Relaxed structures from a DFT study of gaseous Co(OAc); name: (acetato)cobalt

They can include metastable forms and fragments. An ion may have rearranged or come apart. Learned potentials proposed many of the starting structures.

The neutral form of Co(OAc) (2 C, 1 Co, 3 H and 2 O atoms, triplet), relaxed in ωB97X-D3(BJ):
8
pbc="F F F"
Co -0.626 -2.449 1.194
O 0.782 -1.064 0.753
C -0.127 -0.378 0.181
C 0.24 0.936 -0.456
O -1.316 -0.8 0.15
H 0.718 1.574 0.29
H -0.641 1.426 -0.864
H 0.97 0.755 -1.248

The cation of Co(OAc) (2 C, 1 Co, 3 H and 2 O atoms, charge +1, quartet), relaxed in ωB97X-D3(BJ):
8
pbc="F F F"
Co 1.994 1.184 -1.39
O 0.538 1.442 -0.165
C 0.317 0.176 -0.198
C -0.78 -0.469 0.556
O 1.122 -0.473 -0.961
H -0.538 -1.513 0.751
H -1.679 -0.428 -0.068
H -0.975 0.081 1.475

The anion of Co(OAc) (2 C, 1 Co, 3 H and 2 O atoms, charge -1, quartet), relaxed in ωB97X-D3(BJ):
8
pbc="F F F"
Co -0.1 -2.831 1.508
O 0.464 -1.099 0.674
C -0.374 -0.313 0.099
C 0.27 0.957 -0.465
O -1.585 -0.49 -0.028
H 0.776 1.496 0.34
H -0.481 1.598 -0.928
H 1.03 0.683 -1.201
